Relaxed structures from a DFT study of the gas-phase protolysis TiCl4 + CH3CH(CH3)OH → Ti(CH3CH(CH3)O)Cl3 + HCl

They can include metastable forms and fragments. Learned potentials proposed many of the starting structures.

A free molecule (3 C, 3 Cl, 7 H, 1 O and 1 Ti atoms, singlet), relaxed in ωB97X-D3(BJ):
15
pbc="F F F"
Ti -2.252 -0.516 0.206
C 1.44 -0.983 -0.114
H 1.041 -1.189 -1.12
H 1.303 -1.881 0.506
H 2.518 -0.778 -0.2
C 0.732 0.212 0.503
H 1.115 0.394 1.522
C 0.833 1.482 -0.327
H 0.267 2.301 0.142
H 0.431 1.313 -1.338
H 1.886 1.79 -0.415
O -0.653 -0.115 0.672
Cl -3.023 1.129 -1.01
Cl -2.15 -2.329 -1.012
Cl -3.487 -0.83 1.985

The reactants' complex (3 C, 4 Cl, 8 H, 1 O and 1 Ti atoms, singlet), relaxed in ωB97X-D3(BJ):
17
pbc="F F F"
Ti 1.885 1.281 -1.117
Cl 2.098 1.873 0.985
Cl 3.712 2.209 -1.865
Cl 0.526 2.354 -2.512
Cl 2.44 -0.81 -1.48
C -1.243 0.123 1.581
H -2.218 0.422 1.16
H -1.431 -0.598 2.391
H -0.754 1.011 2.007
C -0.366 -0.509 0.514
H 0.615 -0.767 0.938
C -0.978 -1.728 -0.155
H -0.306 -2.123 -0.931
H -1.948 -1.476 -0.618
H -1.157 -2.518 0.59
O -0.048 0.485 -0.497
H -0.826 0.772 -0.992
